Relaxed structures from a DFT study of a single Ir adatom on Ir(110)-(1×2), with missing rows

They can include metastable forms and reference structures, such as a clean host or a free molecule. Learned potentials proposed many of the starting structures, and made any amorphous part.

A clean slab (Ir104), relaxed in r2SCAN+rVV10 with the first 48 atoms held:
104
Lattice="10.8442 0 0 0 15.336 0 0 0 23.6" pbc="T T F"
Ir 0 0 2
Ir 2.711 0 2
Ir 5.422 0 2
Ir 8.133 0 2
Ir 0 3.834 2
Ir 2.711 3.834 2
Ir 5.422 3.834 2
Ir 8.133 3.834 2
Ir 0 7.668 2
Ir 2.711 7.668 2
Ir 5.422 7.668 2
Ir 8.133 7.668 2
Ir 0 11.502 2
Ir 2.711 11.502 2
Ir 5.422 11.502 2
Ir 8.133 11.502 2
Ir 1.355 1.917 3.356
Ir 4.067 1.917 3.356
Ir 6.778 1.917 3.356
Ir 9.489 1.917 3.356
Ir 1.355 5.751 3.356
Ir 4.067 5.751 3.356
Ir 6.778 5.751 3.356
Ir 9.489 5.751 3.356
Ir 1.355 9.585 3.356
Ir 4.067 9.585 3.356
Ir 6.778 9.585 3.356
Ir 9.489 9.585 3.356
Ir 1.355 13.419 3.356
Ir 4.067 13.419 3.356
Ir 6.778 13.419 3.356
Ir 9.489 13.419 3.356
Ir 0 0 4.711
Ir 2.711 0 4.711
Ir 5.422 0 4.711
Ir 8.133 0 4.711
Ir 0 3.834 4.711
Ir 2.711 3.834 4.711
Ir 5.422 3.834 4.711
Ir 8.133 3.834 4.711
Ir 0 7.668 4.711
Ir 2.711 7.668 4.711
Ir 5.422 7.668 4.711
Ir 8.133 7.668 4.711
Ir 0 11.502 4.711
Ir 2.711 11.502 4.711
Ir 5.422 11.502 4.711
Ir 8.133 11.502 4.711
Ir 1.355 1.92 6.051
Ir 4.067 1.92 6.051
Ir 6.778 1.92 6.051
Ir 9.489 1.92 6.051
Ir 1.355 5.748 6.051
Ir 4.067 5.748 6.051
Ir 6.778 5.748 6.051
Ir 9.489 5.748 6.051
Ir 1.355 9.588 6.051
Ir 4.067 9.588 6.051
Ir 6.778 9.588 6.051
Ir 9.489 9.588 6.051
Ir 1.355 13.416 6.051
Ir 4.067 13.416 6.051
Ir 6.778 13.416 6.051
Ir 9.489 13.416 6.051
Ir 0 0 7.332
Ir 2.711 0 7.332
Ir 5.422 0 7.332
Ir 8.133 0 7.332
Ir 0 7.668 7.332
Ir 2.711 7.668 7.332
Ir 5.422 7.668 7.332
Ir 8.133 7.668 7.332
Ir 0 3.834 7.456
Ir 2.711 3.834 7.456
Ir 5.422 3.834 7.456
Ir 8.133 3.834 7.456
Ir 0 11.502 7.456
Ir 2.711 11.502 7.456
Ir 5.422 11.502 7.456
Ir 8.133 11.502 7.456
Ir 1.355 1.889 8.715
Ir 4.067 1.889 8.715
Ir 6.778 1.889 8.715
Ir 9.489 1.889 8.715
Ir 1.355 5.78 8.715
Ir 4.067 5.78 8.715
Ir 6.778 5.78 8.715
Ir 9.489 5.78 8.715
Ir 1.355 9.557 8.715
Ir 4.067 9.557 8.715
Ir 6.778 9.557 8.715
Ir 9.489 9.557 8.715
Ir 1.355 13.448 8.715
Ir 4.067 13.448 8.715
Ir 6.778 13.448 8.715
Ir 9.489 13.448 8.715
Ir 0 0 9.941
Ir 2.711 0 9.941
Ir 5.422 0 9.941
Ir 8.133 0 9.941
Ir 0 7.668 9.941
Ir 2.711 7.668 9.941
Ir 5.422 7.668 9.941
Ir 8.133 7.668 9.941

A clean slab (Ir104), relaxed in PBEsol with the first 48 atoms held:
104
Lattice="10.834 0 0 0 15.3216 0 0 0 23.5778" pbc="T T F"
Ir 0 0 1.998
Ir 2.708 0 1.998
Ir 5.417 0 1.998
Ir 8.125 0 1.998
Ir 0 3.83 1.998
Ir 2.708 3.83 1.998
Ir 5.417 3.83 1.998
Ir 8.125 3.83 1.998
Ir 0 7.661 1.998
Ir 2.708 7.661 1.998
Ir 5.417 7.661 1.998
Ir 8.125 7.661 1.998
Ir 0 11.491 1.998
Ir 2.708 11.491 1.998
Ir 5.417 11.491 1.998
Ir 8.125 11.491 1.998
Ir 1.354 1.915 3.352
Ir 4.063 1.915 3.352
Ir 6.771 1.915 3.352
Ir 9.48 1.915 3.352
Ir 1.354 5.746 3.352
Ir 4.063 5.746 3.352
Ir 6.771 5.746 3.352
Ir 9.48 5.746 3.352
Ir 1.354 9.576 3.352
Ir 4.063 9.576 3.352
Ir 6.771 9.576 3.352
Ir 9.48 9.576 3.352
Ir 1.354 13.406 3.352
Ir 4.063 13.406 3.352
Ir 6.771 13.406 3.352
Ir 9.48 13.406 3.352
Ir 0 0 4.707
Ir 2.708 0 4.707
Ir 5.417 0 4.707
Ir 8.125 0 4.707
Ir 0 3.83 4.707
Ir 2.708 3.83 4.707
Ir 5.417 3.83 4.707
Ir 8.125 3.83 4.707
Ir 0 7.661 4.707
Ir 2.708 7.661 4.707
Ir 5.417 7.661 4.707
Ir 8.125 7.661 4.707
Ir 0 11.491 4.707
Ir 2.708 11.491 4.707
Ir 5.417 11.491 4.707
Ir 8.125 11.491 4.707
Ir 1.354 1.919 6.041
Ir 4.063 1.919 6.041
Ir 6.771 1.919 6.041
Ir 9.48 1.919 6.041
Ir 1.354 5.742 6.041
Ir 4.063 5.742 6.041
Ir 6.771 5.742 6.041
Ir 9.48 5.742 6.041
Ir 1.354 9.58 6.041
Ir 4.063 9.58 6.041
Ir 6.771 9.58 6.041
Ir 9.48 9.58 6.041
Ir 1.354 13.403 6.041
Ir 4.063 13.403 6.041
Ir 6.771 13.403 6.041
Ir 9.48 13.403 6.041
Ir 0 0 7.327
Ir 2.708 0 7.327
Ir 5.417 0 7.327
Ir 8.125 0 7.327
Ir 0 7.661 7.327
Ir 2.708 7.661 7.327
Ir 5.417 7.661 7.327
Ir 8.125 7.661 7.327
Ir 0 3.83 7.447
Ir 2.708 3.83 7.447
Ir 5.417 3.83 7.447
Ir 8.125 3.83 7.447
Ir 0 11.491 7.447
Ir 2.708 11.491 7.447
Ir 5.417 11.491 7.447
Ir 8.125 11.491 7.447
Ir 1.354 1.885 8.702
Ir 4.063 1.885 8.702
Ir 6.771 1.885 8.702
Ir 9.48 1.885 8.702
Ir 1.354 5.776 8.702
Ir 4.063 5.776 8.702
Ir 6.771 5.776 8.702
Ir 9.48 5.776 8.702
Ir 1.354 9.546 8.702
Ir 4.063 9.546 8.702
Ir 6.771 9.546 8.702
Ir 9.48 9.546 8.702
Ir 1.354 13.437 8.702
Ir 4.063 13.437 8.702
Ir 6.771 13.437 8.702
Ir 9.48 13.437 8.702
Ir 0 0 9.927
Ir 2.708 0 9.927
Ir 5.417 0 9.927
Ir 8.125 0 9.927
Ir 0 7.661 9.927
Ir 2.708 7.661 9.927
Ir 5.417 7.661 9.927
Ir 8.125 7.661 9.927

A clean slab (Ir104), relaxed in RPBE with the first 48 atoms held:
104
Lattice="10.9924 0 0 0 15.5456 0 0 0 23.9226" pbc="T T F"
Ir 0 0 2.027
Ir 2.748 0 2.027
Ir 5.496 0 2.027
Ir 8.244 0 2.027
Ir 0 3.886 2.027
Ir 2.748 3.886 2.027
Ir 5.496 3.886 2.027
Ir 8.244 3.886 2.027
Ir 0 7.773 2.027
Ir 2.748 7.773 2.027
Ir 5.496 7.773 2.027
Ir 8.244 7.773 2.027
Ir 0 11.659 2.027
Ir 2.748 11.659 2.027
Ir 5.496 11.659 2.027
Ir 8.244 11.659 2.027
Ir 1.374 1.943 3.401
Ir 4.122 1.943 3.401
Ir 6.87 1.943 3.401
Ir 9.618 1.943 3.401
Ir 1.374 5.83 3.401
Ir 4.122 5.83 3.401
Ir 6.87 5.83 3.401
Ir 9.618 5.83 3.401
Ir 1.374 9.716 3.401
Ir 4.122 9.716 3.401
Ir 6.87 9.716 3.401
Ir 9.618 9.716 3.401
Ir 1.374 13.602 3.401
Ir 4.122 13.602 3.401
Ir 6.87 13.602 3.401
Ir 9.618 13.602 3.401
Ir 0 0 4.775
Ir 2.748 0 4.775
Ir 5.496 0 4.775
Ir 8.244 0 4.775
Ir 0 3.886 4.775
Ir 2.748 3.886 4.775
Ir 5.496 3.886 4.775
Ir 8.244 3.886 4.775
Ir 0 7.773 4.775
Ir 2.748 7.773 4.775
Ir 5.496 7.773 4.775
Ir 8.244 7.773 4.775
Ir 0 11.659 4.775
Ir 2.748 11.659 4.775
Ir 5.496 11.659 4.775
Ir 8.244 11.659 4.775
Ir 1.374 1.947 6.132
Ir 4.122 1.947 6.132
Ir 6.87 1.947 6.132
Ir 9.618 1.947 6.132
Ir 1.374 5.826 6.132
Ir 4.122 5.826 6.132
Ir 6.87 5.826 6.132
Ir 9.618 5.826 6.132
Ir 1.374 9.72 6.132
Ir 4.122 9.72 6.132
Ir 6.87 9.72 6.132
Ir 9.618 9.72 6.132
Ir 1.374 13.598 6.132
Ir 4.122 13.598 6.132
Ir 6.87 13.598 6.132
Ir 9.618 13.598 6.132
Ir 0 0 7.43
Ir 2.748 0 7.43
Ir 5.496 0 7.43
Ir 8.244 0 7.43
Ir 0 7.773 7.43
Ir 2.748 7.773 7.43
Ir 5.496 7.773 7.43
Ir 8.244 7.773 7.43
Ir 0 3.886 7.562
Ir 2.748 3.886 7.562
Ir 5.496 3.886 7.562
Ir 8.244 3.886 7.562
Ir 0 11.659 7.562
Ir 2.748 11.659 7.562
Ir 5.496 11.659 7.562
Ir 8.244 11.659 7.562
Ir 1.374 1.911 8.83
Ir 4.122 1.911 8.83
Ir 6.87 1.911 8.83
Ir 9.618 1.911 8.83
Ir 1.374 5.861 8.83
Ir 4.122 5.861 8.83
Ir 6.87 5.861 8.83
Ir 9.618 5.861 8.83
Ir 1.374 9.684 8.83
Ir 4.122 9.684 8.83
Ir 6.87 9.684 8.83
Ir 9.618 9.684 8.83
Ir 1.374 13.634 8.83
Ir 4.122 13.634 8.83
Ir 6.87 13.634 8.83
Ir 9.618 13.634 8.83
Ir 0 0 10.074
Ir 2.748 0 10.074
Ir 5.496 0 10.074
Ir 8.244 0 10.074
Ir 0 7.773 10.074
Ir 2.748 7.773 10.074
Ir 5.496 7.773 10.074
Ir 8.244 7.773 10.074
